Relaxed point defects in ErCu3S3 (R-3)

Each is one defect in a periodic cell, named by the atoms that it adds and removes. Nearby atoms may have rearranged, and its site needn't be the most stable one. Unless it was free, the lattice is the bulk crystal's, which may come from another functional.

S in place of one Er atom (Cu24Er7S25, charge -4, atomic moments summing to 0.8 μB), loosely relaxed in r2SCAN:
56
Lattice="-6.6337 -3.83 6.3119 0 7.66 6.3119 -6.6337 3.83 -6.3119" pbc="T T T"
Cu -7.819 3.633 -3.647
S -5.717 2.921 -3.359
S -8.874 3.833 -1.573
Cu -4.568 3.594 -1.545
S -5.555 5.767 -1.499
S -5.604 1.651 -0.931
Cu -7.873 1.953 -0.76
Cu -7.762 5.737 -0.843
Cu -9.002 7.456 0.727
Cu -5.717 10.141 0.745
Cu -8.616 0.021 0.76
Cu -12.324 2.148 0.832
Cu -2.393 3.671 0.76
Cu -5.486 5.72 0.824
Cu -8.836 3.881 0.851
S -10.815 0.422 0.993
Cu -5.562 1.934 1.307
S -7.987 9.399 1.298
S -1.172 1.869 1.547
S -11.045 3.91 1.564
S -7.721 5.772 1.598
S -4.421 7.631 1.574
S -7.821 1.967 1.721
S -4.444 3.852 1.679
S -4.472 -0.049 1.757
Er -10.177 1.862 3.117
Er -3.263 1.88 3.133
Er -9.907 5.761 3.086
Er -6.541 8.115 3.115
Er -6.73 -0.002 3.157
Er -3.38 5.748 3.152
S -5.655 -1.864 4.643
S -8.791 7.683 4.566
S -8.929 -0.01 4.716
S -5.608 1.902 4.725
S -8.887 3.846 4.676
S -2.251 3.821 4.656
S -12.136 5.747 4.666
S -5.551 5.753 4.703
S -2.238 7.65 4.665
Cu -11.072 7.716 5.083
Cu -4.451 0.037 5.414
Cu -4.455 3.826 5.417
Cu -7.769 5.794 5.399
Cu -1.076 5.84 5.371
Cu -7.79 -2.017 5.549
Cu -7.863 1.884 5.463
Cu -11.06 3.807 5.486
Cu -4.288 7.459 5.624
Cu -5.621 1.914 7.097
Cu -8.884 3.771 7.075
Cu -5.534 5.776 7.123
S -4.528 3.785 7.845
S -7.757 5.716 7.835
S -7.807 1.888 7.867
Er -6.712 3.813 9.428

Er in place of one S atom (Cu24Er9S23, charge +1, atomic moments summing to 1.5 μB), loosely relaxed in r2SCAN:
56
Lattice="-6.6337 -3.83 6.3119 0 7.66 6.3119 -6.6337 3.83 -6.3119" pbc="T T T"
Er -6.663 3.686 -3.181
S -5.571 1.852 -1.586
S -8.877 3.785 -1.593
S -5.561 5.675 -1.605
Cu -7.754 1.87 -0.836
Cu -4.438 3.724 -0.832
Cu -7.817 5.674 -0.825
Cu -8.827 -0.03 0.821
Cu -12.258 1.75 0.786
Cu -5.56 1.857 0.809
Cu -2.288 3.689 0.774
Cu -8.834 3.795 0.769
Cu -5.53 5.728 0.825
Cu -8.879 7.645 0.831
Cu -5.594 9.515 0.811
S -11.045 -0.09 1.53
Cu -1.248 1.651 1.479
S -11.069 3.752 1.54
S -4.422 0.017 1.561
S -7.787 1.885 1.566
S -4.481 3.82 1.556
S -7.766 5.729 1.55
S -4.45 7.62 1.56
S -7.751 9.522 1.57
Er -0.143 3.59 2.957
Er -6.642 -0.041 3.091
Er -9.937 1.811 3.119
Er -3.426 1.862 3.139
Er -9.942 5.712 3.134
Er -6.662 7.622 3.135
Er -3.372 5.769 3.165
S -5.541 -1.968 4.686
S -8.862 -0.02 4.693
S -8.89 3.786 4.719
S -2.237 3.812 4.715
S -12.222 5.649 4.663
S -5.532 5.715 4.729
S -8.871 7.597 4.715
S -2.212 7.662 4.738
S -5.553 1.859 4.753
Cu -7.699 -1.904 5.431
Cu -4.436 -0.062 5.419
Cu -7.775 1.869 5.428
Cu -11.067 3.788 5.488
Cu -4.449 3.804 5.486
Cu -7.737 5.745 5.475
Cu -11.077 7.615 5.451
Cu -4.382 7.584 5.493
Cu -1.201 5.828 5.557
Cu -5.508 1.888 7.121
Cu -8.885 3.823 7.118
Cu -5.514 5.777 7.14
S -7.774 1.878 7.854
S -4.458 3.786 7.875
S -7.722 5.693 7.86
Er -6.695 3.822 9.47

Er in place of one S atom (Cu24Er9S23, charge +3), loosely relaxed in r2SCAN:
56
Lattice="-6.6337 -3.83 6.3119 0 7.66 6.3119 -6.6337 3.83 -6.3119" pbc="T T T"
Er -6.684 3.676 -3.118
S -5.552 1.881 -1.602
S -8.902 3.784 -1.588
S -5.571 5.699 -1.624
Cu -4.386 3.754 -0.875
Cu -7.742 1.864 -0.84
Cu -7.813 5.672 -0.837
Cu -8.891 -0.011 0.755
Cu -5.557 1.9 0.831
Cu -8.838 3.792 0.78
Cu -5.445 5.623 0.81
Cu -2.005 0.41 0.869
Cu -1.987 2.977 0.945
Cu -8.833 7.625 0.856
Cu -5.565 9.568 0.88
S -4.353 0.017 1.501
S -11.244 0.133 1.463
S -7.773 1.873 1.527
S -4.206 3.738 1.468
S -11.084 3.775 1.546
S -7.708 5.713 1.526
S -4.449 7.618 1.52
S -7.782 9.586 1.526
Er -6.636 -0.039 3.069
Er -9.908 1.845 3.12
Er -9.887 5.735 3.099
Er -3.371 5.756 3.12
Er -6.643 7.623 3.122
Er -3.437 1.821 3.204
S -5.602 -1.941 4.726
S -8.832 0.01 4.71
S -5.553 1.887 4.712
S -8.873 3.796 4.692
S -2.224 3.809 4.685
S -12.158 5.711 4.683
S -5.528 5.713 4.677
S -8.878 7.629 4.671
S -2.216 7.608 4.706
Cu -7.818 -1.936 5.221
Cu -7.76 1.878 5.437
Cu -7.757 5.772 5.414
Cu -4.442 7.613 5.435
Cu -4.515 -0.033 5.465
Cu -11.054 3.796 5.485
Cu -4.448 3.803 5.478
Cu -1.097 5.776 5.508
Cu -11.065 7.691 5.468
Cu -5.512 1.9 7.103
Cu -8.854 3.825 7.083
Cu -5.506 5.778 7.113
Cu -6.403 -2.19 7.195
S -7.741 1.879 7.848
S -4.426 3.806 7.835
S -7.723 5.722 7.802
Er -6.636 0.007 9.438
Er -6.643 3.873 9.389

Er in place of one S atom (Cu24Er9S23, charge +5), loosely relaxed in r2SCAN:
56
Lattice="-6.6337 -3.83 6.3119 0 7.66 6.3119 -6.6337 3.83 -6.3119" pbc="T T T"
Er -6.615 3.618 -3.138
S -8.874 3.793 -1.667
S -5.577 5.69 -1.655
S -5.567 1.856 -1.591
Cu -4.511 3.758 -0.864
Cu -7.792 5.679 -0.902
Cu -7.764 1.875 -0.836
Cu -11.821 1.859 0.648
Cu -2.489 4.208 0.643
Cu -8.833 -0.042 0.813
Cu -5.578 1.853 0.79
Cu -8.828 3.796 0.753
Cu -5.516 5.699 0.828
Cu -8.867 7.599 0.796
Cu -5.545 9.502 0.832
S -7.785 1.885 1.533
S -11.081 3.803 1.547
S -7.747 5.711 1.492
S -11.1 -0.057 1.553
S -4.467 0.009 1.586
S -4.459 3.775 1.571
S -4.448 7.603 1.554
S -7.718 9.483 1.556
Er -6.69 -0.033 3.088
Er -9.912 1.851 3.118
Er -9.853 5.741 3.119
Er -6.644 7.552 3.147
Er -3.494 1.862 3.19
Er -13.201 3.909 3.21
Er -3.397 5.774 3.158
S -8.874 -0.019 4.741
S -5.56 1.883 4.729
S -8.866 3.798 4.709
S -2.219 3.8 4.652
S -12.133 5.697 4.719
S -5.529 5.68 4.719
S -8.849 7.599 4.713
S -5.608 -1.938 4.757
S -2.228 7.629 4.777
Cu -7.814 -1.922 5.223
Cu -4.423 0.015 5.412
Cu -7.752 1.922 5.377
Cu -11.014 7.617 5.428
Cu -11.015 3.752 5.527
Cu -4.444 3.8 5.503
Cu -7.72 5.735 5.471
Cu -1.088 5.721 5.469
Cu -4.513 7.583 5.477
Cu -2.499 7.158 7.034
Cu -5.518 1.933 7.105
Cu -8.88 3.834 7.122
Cu -5.544 5.745 7.143
S -7.73 1.893 7.882
S -4.42 3.809 7.866
S -7.745 5.694 7.862
Er -6.629 3.878 9.428

Er in place of one S atom (Cu24Er9S23, charge -1), relaxed in r2SCAN:
56
Lattice="-6.6337 -3.83 6.3119 0 7.66 6.3119 -6.6337 3.83 -6.3119" pbc="T T T"
Er -6.705 3.715 -3.2
S -5.557 1.843 -1.602
S -8.897 3.75 -1.563
S -5.576 5.682 -1.607
Cu -7.747 1.821 -0.882
Cu -4.383 3.755 -0.872
Cu -7.826 5.662 -0.829
Cu -8.813 -0.089 0.762
Cu -5.555 1.837 0.768
Cu -8.825 3.781 0.767
Cu -5.576 5.755 0.771
Cu -8.884 7.642 0.826
Cu -5.588 9.502 0.806
Cu -2.383 3.673 0.93
Cu -12.209 1.677 0.999
S -4.448 -0.012 1.544
S -7.795 1.847 1.539
S -11.022 3.785 1.546
S -4.595 3.831 1.534
S -4.454 7.604 1.549
S -10.969 -0.193 1.551
Cu -1.251 1.671 1.578
S -7.781 5.731 1.559
S -7.749 9.507 1.561
Er -0.169 3.53 2.845
Er -6.652 -0.045 3.075
Er -9.955 1.794 3.09
Er -3.409 1.832 3.097
Er -9.966 5.703 3.117
Er -3.379 5.718 3.137
Er -6.652 7.623 3.132
S -5.508 -1.956 4.629
S -8.868 -0.022 4.636
S -5.583 1.871 4.74
S -8.884 3.77 4.682
S -2.231 3.796 4.717
S -12.21 5.651 4.666
S -5.533 5.693 4.711
S -8.876 7.57 4.697
S -2.239 7.599 4.664
Cu -4.508 -0.057 5.427
Cu -11.06 3.753 5.44
Cu -7.728 5.688 5.42
Cu -7.819 1.826 5.483
Cu -4.443 3.792 5.48
Cu -4.373 7.582 5.486
Cu -11.142 7.657 5.537
Cu -1.194 5.831 5.555
Cu -7.296 -1.221 5.807
Cu -5.512 1.888 7.112
Cu -8.928 3.859 7.069
Cu -5.514 5.755 7.121
S -7.707 5.674 7.843
S -7.783 1.937 7.855
S -4.464 3.779 7.881
Er -6.719 3.823 9.507

Er in place of one S atom (Cu24Er9S23, charge -3), relaxed in r2SCAN:
56
Lattice="-6.6337 -3.83 6.3119 0 7.66 6.3119 -6.6337 3.83 -6.3119" pbc="T T T"
Er -6.676 3.804 -3.417
Cu -7.771 5.705 -1.845
S -5.545 1.898 -1.649
S -8.88 3.75 -1.577
S -5.5 5.719 -1.544
Cu -7.689 1.912 -0.883
Cu -4.322 3.729 -0.821
Cu -8.73 3.865 0.722
Cu -8.761 0.014 0.768
Cu -2.205 -0.021 0.819
Cu -5.58 1.843 0.759
Cu -5.579 5.821 0.816
Cu -8.933 7.547 0.811
Cu -5.534 9.499 0.785
Cu -12.147 1.858 0.912
Cu -2.27 3.834 0.88
S -10.927 -0.182 1.535
S -4.552 -0.076 1.504
S -4.629 3.849 1.519
S -10.918 3.9 1.533
S -7.711 9.425 1.5
S -7.783 1.896 1.597
Cu -1.128 1.911 1.57
S -7.754 5.759 1.573
S -4.41 7.622 1.578
Er -3.341 1.86 2.874
Er -10.028 1.818 3.125
Er -3.314 5.63 3.086
Er -9.904 5.751 3.113
Er -6.63 7.646 3.124
Er -6.662 0.014 3.181
S -8.834 0.025 4.717
S -5.518 1.913 4.704
S -8.842 3.823 4.676
S -12.146 5.75 4.703
S -5.534 5.707 4.69
S -8.838 7.636 4.71
S -2.257 7.581 4.67
S -5.621 -1.895 4.806
S -2.275 3.827 4.757
Cu -4.453 -0.024 5.36
Cu -7.755 1.872 5.446
Cu -11.006 3.823 5.433
Cu -4.44 7.622 5.43
Cu -4.464 3.831 5.481
Cu -7.722 5.757 5.474
Cu -1.155 5.78 5.454
Cu -11.078 7.773 5.532
Cu -8.893 3.924 7.05
Cu -5.445 1.931 7.066
Cu -5.594 5.661 7.115
S -7.694 2.101 7.848
S -4.45 3.838 7.935
S -7.743 5.741 7.906
Er -6.643 -0.04 9.22
Er -6.679 3.916 9.563

Er in place of one S atom (Cu24Er9S23, charge +2, atomic moments summing to 0.7 μB), loosely relaxed in r2SCAN:
56
Lattice="-6.6337 -3.83 6.3119 0 7.66 6.3119 -6.6337 3.83 -6.3119" pbc="T T T"
Er -6.727 3.739 -3.165
S -5.555 1.905 -1.642
S -8.905 3.781 -1.581
S -5.558 5.698 -1.59
Cu -7.73 1.884 -0.851
Cu -4.372 3.748 -0.885
Cu -7.819 5.667 -0.821
Cu -8.893 0.005 0.754
Cu -2.084 0.324 0.803
Cu -5.548 1.826 0.774
Cu -8.849 3.779 0.792
Cu -5.428 5.603 0.822
Cu -5.523 9.595 0.842
Cu -8.817 7.608 0.865
Cu -1.968 2.894 1.069
S -11.269 0.182 1.441
S -4.382 -0.035 1.495
S -7.764 1.874 1.527
S -4.199 3.689 1.452
S -7.692 5.692 1.54
S -4.442 7.616 1.519
S -7.752 9.563 1.517
S -11.057 3.806 1.569
Er -6.625 -0.022 3.094
Er -9.912 1.848 3.124
Er -3.361 5.719 3.094
Er -9.887 5.752 3.104
Er -6.628 7.659 3.109
Er -3.387 1.794 3.166
S -2.224 7.58 4.648
S -8.827 0.02 4.705
S -5.537 1.902 4.701
S -8.877 3.81 4.692
S -2.223 3.812 4.73
S -12.142 5.749 4.69
S -5.525 5.715 4.665
S -8.847 7.644 4.669
S -5.633 -1.919 4.763
Cu -7.876 -1.962 5.276
Cu -7.762 1.886 5.431
Cu -7.752 5.773 5.422
Cu -4.439 7.617 5.422
Cu -11.023 7.732 5.42
Cu -4.522 -0.011 5.483
Cu -11.057 3.802 5.483
Cu -4.456 3.816 5.476
Cu -1.09 5.771 5.499
Cu -5.515 1.906 7.101
Cu -8.851 3.836 7.087
Cu -5.533 5.746 7.096
Cu -6.503 -2.197 7.268
S -7.731 1.914 7.848
S -4.421 3.814 7.848
S -7.742 5.742 7.814
Er -6.645 3.89 9.403
Er -6.637 0.007 9.456

Er in place of one S atom (Cu24Er9S23, charge +4, atomic moments summing to 0.7 μB), relaxed in r2SCAN:
56
Lattice="-6.6337 -3.83 6.3119 0 7.66 6.3119 -6.6337 3.83 -6.3119" pbc="T T T"
Er -6.65 3.663 -3.175
S -5.572 1.876 -1.616
S -8.868 3.794 -1.642
S -5.554 5.685 -1.639
Cu -7.777 5.687 -0.893
Cu -7.755 1.873 -0.84
Cu -4.44 3.736 -0.839
Cu -2.253 -0.072 0.71
Cu -8.861 -0.012 0.79
Cu -12.329 1.829 0.788
Cu -5.565 1.832 0.773
Cu -8.834 3.789 0.763
Cu -2.206 3.768 0.76
Cu -5.512 5.699 0.821
Cu -8.874 7.641 0.827
Cu -5.576 9.503 0.827
S -11.136 -0.018 1.515
S -4.41 -0.011 1.529
S -7.772 1.877 1.537
S -11.09 3.757 1.534
S -4.382 3.775 1.517
S -7.755 5.718 1.492
S -4.451 7.61 1.531
S -7.759 9.548 1.509
Er -6.661 -0.042 3.1
Er -9.903 1.818 3.124
Er -3.453 1.845 3.146
Er -9.885 5.731 3.118
Er -3.389 5.752 3.127
Er -6.658 7.597 3.133
S -8.837 -0.06 4.739
S -5.535 1.862 4.714
S -8.868 3.782 4.708
S -2.222 3.802 4.671
S -12.169 5.695 4.682
S -5.531 5.708 4.704
S -8.874 7.615 4.695
S -2.216 7.684 4.71
S -5.623 -1.946 4.78
Cu -4.421 -0.052 5.405
Cu -7.762 1.871 5.419
Cu -1.134 5.782 5.432
Cu -4.453 7.613 5.425
Cu -11.05 3.784 5.485
Cu -4.445 3.796 5.484
Cu -7.745 5.756 5.452
Cu -11.044 7.688 5.468
Cu -7.766 -1.951 5.678
Cu -5.517 1.909 7.097
Cu -8.876 3.827 7.114
Cu -5.545 5.746 7.114
S -7.748 5.712 7.843
S -7.739 1.875 7.855
S -4.435 3.799 7.853
Er -6.625 -0.002 9.444
Er -6.643 3.879 9.425

Er in place of one S atom (Cu24Er9S23, charge -2, atomic moments summing to 0.7 μB), relaxed in r2SCAN:
56
Lattice="-6.6337 -3.83 6.3119 0 7.66 6.3119 -6.6337 3.83 -6.3119" pbc="T T T"
Er -6.683 3.736 -3.21
S -5.557 1.836 -1.6
S -8.896 3.746 -1.567
S -5.588 5.698 -1.562
Cu -7.742 1.824 -0.87
Cu -4.381 3.75 -0.89
Cu -7.826 5.654 -0.836
Cu -8.802 -0.092 0.757
Cu -5.559 1.831 0.767
Cu -8.819 3.785 0.768
Cu -5.573 5.77 0.794
Cu -8.885 7.637 0.83
Cu -5.585 9.495 0.819
Cu -2.389 3.666 0.947
Cu -12.207 1.663 1.031
S -10.951 -0.22 1.543
S -4.459 -0.019 1.54
S -7.809 1.842 1.544
S -11.012 3.836 1.531
S -4.608 3.818 1.53
Cu -1.248 1.656 1.564
S -7.771 5.73 1.573
S -4.437 7.599 1.571
S -7.738 9.493 1.57
Er -0.161 3.53 2.846
Er -6.667 -0.038 3.083
Er -10.025 1.811 3.081
Er -3.384 1.831 3.079
Er -9.96 5.697 3.11
Er -3.347 5.653 3.128
Er -6.633 7.624 3.139
S -5.513 -1.958 4.616
S -8.87 -0.017 4.627
S -2.239 7.577 4.648
S -5.577 1.878 4.724
S -8.898 3.764 4.685
S -12.212 5.659 4.662
S -5.544 5.676 4.711
S -8.881 7.587 4.683
S -2.225 3.783 4.757
Cu -4.512 -0.056 5.419
Cu -7.765 5.709 5.384
Cu -7.815 1.82 5.474
Cu -11.064 3.795 5.479
Cu -4.444 3.79 5.474
Cu -4.372 7.572 5.485
Cu -11.148 7.663 5.536
Cu -1.192 5.826 5.563
Cu -7.275 -1.193 5.823
Cu -5.546 1.914 7.086
Cu -8.923 3.866 7.067
Cu -5.51 5.736 7.111
S -7.782 1.962 7.848
S -7.698 5.675 7.828
S -4.466 3.782 7.897
Er -6.717 3.823 9.494

Er in place of one Cu atom (Cu23Er9S24, charge +2), loosely relaxed in r2SCAN:
56
Lattice="-6.6337 -3.83 6.3119 0 7.66 6.3119 -6.6337 3.83 -6.3119" pbc="T T T"
Er -6.703 3.844 -3.171
S -5.587 1.975 -1.584
S -8.873 3.83 -1.57
S -5.589 5.675 -1.585
Cu -7.746 1.954 -0.776
Cu -4.395 3.848 -0.822
Cu -7.778 5.696 -0.751
Cu -8.883 0.012 0.771
Cu -2.182 0.055 0.785
Cu -12.188 1.838 0.778
Cu -8.849 3.85 0.835
Cu -2.208 3.847 0.816
Cu -5.529 5.711 0.838
Cu -5.636 9.538 0.771
Cu -5.565 1.945 0.852
Cu -8.811 7.604 0.881
S -11.107 -0.072 1.531
S -11.071 3.778 1.528
S -4.405 0.09 1.609
S -7.795 1.89 1.583
S -1.111 1.933 1.567
S -4.386 3.836 1.591
S -4.461 7.647 1.574
S -7.793 9.584 1.558
S -7.727 5.72 1.698
Er -10.08 5.694 3.033
Er -10.052 1.772 3.075
Er -3.185 5.715 3.104
Er -6.596 7.793 3.075
Er -6.626 0.091 3.202
Er -3.275 1.953 3.173
S -5.496 -1.873 4.703
S -8.829 0.006 4.727
S -5.55 2.016 4.718
S -9.167 3.661 4.702
S -12.172 5.768 4.714
S -5.206 5.937 4.746
S -8.787 7.516 4.747
S -2.18 7.703 4.696
S -2.172 3.831 4.771
Cu -4.453 0.074 5.445
Er -7.52 5.37 5.436
Cu -1.139 5.8 5.445
Cu -7.678 -1.884 5.457
Cu -7.765 1.936 5.484
Cu -11.312 3.788 5.52
Cu -4.351 3.894 5.512
Cu -11.082 7.676 5.477
Cu -4.343 7.895 5.554
Cu -5.449 1.92 7.075
Cu -8.983 3.662 7.201
Cu -5.385 5.811 7.379
S -7.671 1.929 7.86
S -4.414 3.827 7.893
S -7.71 5.754 7.919
Er -6.61 3.836 9.526

Er in place of one Cu atom (Cu23Er9S24, charge +1, atomic moments summing to 0.8 μB), loosely relaxed in r2SCAN:
56
Lattice="-6.6337 -3.83 6.3119 0 7.66 6.3119 -6.6337 3.83 -6.3119" pbc="T T T"
Er -6.686 3.831 -3.17
S -5.572 1.985 -1.567
S -8.856 3.848 -1.569
S -5.584 5.692 -1.585
Cu -7.757 1.907 -0.829
Cu -4.394 3.873 -0.812
Cu -7.776 5.713 -0.757
Cu -8.892 0.015 0.782
Cu -2.199 -0.009 0.827
Cu -12.202 1.84 0.777
Cu -5.572 1.932 0.845
Cu -8.842 3.864 0.832
Cu -2.203 3.855 0.822
Cu -5.526 5.721 0.834
Cu -5.622 9.541 0.802
Cu -8.808 7.603 0.89
S -11.115 -0.059 1.53
S -11.075 3.782 1.512
S -4.437 7.647 1.548
S -4.419 0.072 1.612
S -7.804 1.9 1.57
S -1.136 1.911 1.567
S -4.384 3.831 1.593
S -7.77 9.551 1.589
S -7.724 5.728 1.705
Er -10.06 1.819 3.076
Er -10.079 5.683 3.067
Er -3.219 5.749 3.116
Er -6.543 7.729 3.14
Er -6.627 0.086 3.195
Er -3.289 1.962 3.175
S -9.099 3.677 4.647
S -5.524 -1.858 4.704
S -8.831 0.009 4.722
S -5.539 2.009 4.708
S -12.189 5.764 4.71
S -8.87 7.613 4.718
S -2.181 7.688 4.721
S -2.146 3.832 4.752
S -5.202 5.887 4.776
Cu -4.452 0.083 5.445
Er -7.563 5.489 5.395
Cu -7.695 -1.892 5.456
Cu -7.751 1.921 5.466
Cu -11.224 3.803 5.491
Cu -4.303 3.851 5.534
Cu -1.128 5.796 5.497
Cu -11.105 7.684 5.46
Cu -4.358 7.869 5.551
Cu -5.457 1.924 7.083
Cu -8.956 3.622 7.102
Cu -5.44 5.773 7.39
S -7.665 1.925 7.868
S -4.418 3.819 7.898
S -7.721 5.762 7.942
Er -6.627 3.847 9.522

Cu in place of one S atom (Cu25Er8S23, charge +1), loosely relaxed in r2SCAN:
56
Lattice="-6.6337 -3.83 6.3119 0 7.66 6.3119 -6.6337 3.83 -6.3119" pbc="T T T"
Er -6.609 3.753 -3.11
S -5.542 1.905 -1.566
S -8.837 3.819 -1.599
S -5.545 5.734 -1.62
Cu -7.763 5.709 -0.874
Cu -7.747 1.888 -0.823
Cu -4.506 3.839 -0.822
Cu -12.017 1.872 0.709
Cu -2.356 4.006 0.718
Cu -8.823 -0.032 0.832
Cu -5.555 1.896 0.841
Cu -8.843 3.847 0.819
Cu -5.519 5.734 0.817
Cu -8.856 7.662 0.833
Cu -5.544 9.584 0.833
Cu -2.044 0.339 0.947
S -11.055 0.01 1.594
S -4.356 0.057 1.592
S -7.764 1.903 1.577
S -11.059 3.81 1.58
S -4.43 3.829 1.608
S -7.747 5.769 1.556
S -4.438 7.649 1.578
S -7.745 9.623 1.574
Cu -0.896 2.358 1.765
Er -6.62 0.002 3.139
Er -6.637 7.654 3.141
Er -9.946 1.918 3.158
Er -3.405 1.923 3.242
Er -9.943 5.749 3.158
Er -3.312 5.774 3.191
S -5.549 -1.909 4.732
S -8.819 -0.004 4.735
S -8.864 3.849 4.736
S -2.217 3.841 4.726
S -12.142 5.738 4.731
S -8.83 7.629 4.734
S -5.533 1.903 4.775
S -5.486 5.777 4.75
S -2.158 7.692 4.835
Cu -4.387 0.013 5.485
Cu -7.759 1.949 5.476
Cu -11.064 3.803 5.484
Cu -4.403 3.851 5.543
Cu -7.701 5.753 5.485
Cu -1.083 5.758 5.498
Cu -11.013 7.584 5.492
Cu -4.395 7.662 5.529
Cu -7.662 -1.852 5.655
Cu -8.86 3.822 7.141
Cu -5.505 5.783 7.148
Cu -5.51 1.953 7.189
S -7.733 1.912 7.903
S -4.427 3.843 7.922
S -7.693 5.732 7.904
Er -6.641 3.817 9.495

Cu in place of one S atom (Cu25Er8S23, charge -1), loosely relaxed in r2SCAN:
56
Lattice="-6.6337 -3.83 6.3119 0 7.66 6.3119 -6.6337 3.83 -6.3119" pbc="T T T"
Er -6.638 3.774 -3.097
S -5.509 1.885 -1.58
S -5.541 5.727 -1.595
S -8.839 3.82 -1.487
Cu -7.696 1.894 -0.847
Cu -4.389 3.841 -0.833
Cu -7.752 5.74 -0.845
Cu -12.217 2.014 0.74
Cu -8.881 0.024 0.789
Cu -5.543 1.983 0.846
Cu -2.072 3.778 0.791
Cu -5.503 5.715 0.825
Cu -8.858 7.51 0.778
Cu -5.52 9.61 0.822
Cu -8.926 3.836 0.862
Cu -1.219 1.651 1.422
S -4.539 -0.005 1.508
S -11.125 0.107 1.528
S -4.298 3.827 1.54
S -7.778 1.923 1.555
S -11.092 3.861 1.586
S -7.713 5.688 1.602
S -4.447 7.644 1.568
S -7.692 9.397 1.565
Cu -2.352 -0.304 1.701
Er -6.655 0.032 3.079
Er -9.977 1.953 3.127
Er -9.957 5.755 3.133
Er -3.305 1.894 3.163
Er -3.254 5.778 3.167
Er -6.601 7.627 3.178
S -5.465 -1.883 4.591
S -8.86 0.05 4.609
S -5.542 1.931 4.693
S -8.876 3.847 4.715
S -2.176 3.835 4.696
S -5.489 5.72 4.704
S -12.138 5.766 4.72
S -8.836 7.647 4.707
S -2.147 7.685 4.752
Cu -4.448 0.047 5.432
Cu -4.33 7.61 5.444
Cu -7.49 -1.506 5.517
Cu -7.77 1.915 5.463
Cu -11.065 3.812 5.482
Cu -4.372 3.815 5.457
Cu -7.724 5.76 5.469
Cu -1.09 5.838 5.531
Cu -11.075 7.681 5.472
Cu -5.525 1.958 7.103
Cu -8.881 3.813 7.126
Cu -5.618 5.708 7.084
S -7.735 1.95 7.863
S -4.426 3.842 7.869
S -7.789 5.745 7.867
Er -6.673 3.844 9.47

Cu in place of one S atom (Cu25Er8S23, charge -3, atomic moments summing to 1.4 μB), loosely relaxed in r2SCAN:
56
Lattice="-6.6337 -3.83 6.3119 0 7.66 6.3119 -6.6337 3.83 -6.3119" pbc="T T T"
Er -6.669 3.879 -3.23
S -5.527 1.928 -1.574
S -8.828 3.812 -1.524
S -5.513 5.733 -1.532
Cu -7.753 5.759 -0.905
Cu -7.704 1.906 -0.82
Cu -4.372 3.856 -0.826
Cu -8.808 -0.016 0.825
Cu -12.103 1.891 0.837
Cu -5.56 1.91 0.831
Cu -2.236 3.839 0.822
Cu -8.841 3.878 0.83
Cu -5.514 5.757 0.847
Cu -8.881 7.647 0.831
Cu -5.524 9.59 0.829
Cu -2.07 0.179 0.988
S -10.979 -0.04 1.57
S -4.463 0.012 1.558
S -7.778 1.914 1.599
S -11.007 3.845 1.593
S -4.467 3.857 1.594
S -7.736 5.785 1.594
S -4.423 7.661 1.6
S -7.699 9.516 1.574
Cu -0.984 2.113 1.806
Er -3.247 1.888 3.065
Er -9.949 5.748 3.13
Er -3.279 5.722 3.15
Er -6.616 0.045 3.162
Er -9.994 1.901 3.154
Er -6.615 7.707 3.177
S -5.544 -1.886 4.707
S -8.825 0.041 4.676
S -5.524 1.911 4.746
S -8.864 3.853 4.731
S -5.503 5.749 4.724
S -12.148 5.769 4.729
S -8.834 7.647 4.734
S -2.237 3.864 4.776
S -2.194 7.677 4.781
Cu -4.404 0.016 5.473
Cu -7.756 1.92 5.497
Cu -11.057 3.821 5.486
Cu -4.423 3.829 5.496
Cu -7.71 5.759 5.482
Cu -1.115 5.803 5.515
Cu -11.077 7.687 5.49
Cu -4.419 7.667 5.488
Cu -7.639 -1.762 5.755
Cu -5.515 1.896 7.137
Cu -8.861 3.832 7.143
Cu -5.526 5.759 7.135
S -7.747 1.977 7.895
S -4.459 3.82 7.92
S -7.707 5.743 7.9
Er -6.669 3.868 9.519

Cu in place of one S atom (Cu25Er8S23, charge -2, atomic moments summing to 0.7 μB), loosely relaxed in r2SCAN:
56
Lattice="-6.6337 -3.83 6.3119 0 7.66 6.3119 -6.6337 3.83 -6.3119" pbc="T T T"
Er -6.627 3.815 -3.208
S -5.505 1.89 -1.614
S -5.536 5.723 -1.597
S -8.84 3.815 -1.543
Cu -7.691 1.911 -0.874
Cu -7.756 5.71 -0.884
Cu -4.386 3.85 -0.826
Cu -8.813 -0.004 0.795
Cu -5.523 1.926 0.78
Cu -8.844 3.857 0.819
Cu -5.527 5.744 0.815
Cu -8.888 7.558 0.771
Cu -5.521 9.593 0.811
Cu -2.274 3.797 0.904
Cu -12.131 1.911 0.967
Cu -2.326 -0.224 1.457
S -10.99 -0.018 1.542
S -4.554 -0.03 1.515
Cu -1.187 1.76 1.455
S -7.764 1.915 1.545
S -7.691 9.419 1.546
S -11.01 3.848 1.578
S -4.474 3.846 1.571
S -7.728 5.741 1.59
S -4.445 7.639 1.573
Er -6.659 0.022 3.079
Er -9.959 1.924 3.128
Er -3.315 1.895 3.089
Er -9.952 5.744 3.126
Er -3.297 5.736 3.155
Er -6.61 7.649 3.173
S -5.48 -1.881 4.6
S -8.868 0.024 4.614
S -5.544 1.918 4.688
S -8.868 3.828 4.718
S -2.219 3.805 4.7
S -5.521 5.713 4.702
S -12.133 5.755 4.709
S -8.844 7.646 4.707
S -2.192 7.595 4.728
Cu -4.457 0.027 5.463
Cu -7.749 1.838 5.481
Cu -11.062 3.807 5.48
Cu -4.417 3.808 5.47
Cu -7.74 5.763 5.462
Cu -1.093 5.771 5.488
Cu -4.375 7.609 5.456
Cu -11.124 7.708 5.467
Cu -7.19 -1.012 5.793
Cu -5.525 1.902 7.121
Cu -8.881 3.81 7.123
Cu -5.631 5.688 7.087
S -7.758 1.958 7.874
S -4.458 3.817 7.879
S -7.776 5.715 7.881
Er -6.695 3.834 9.496
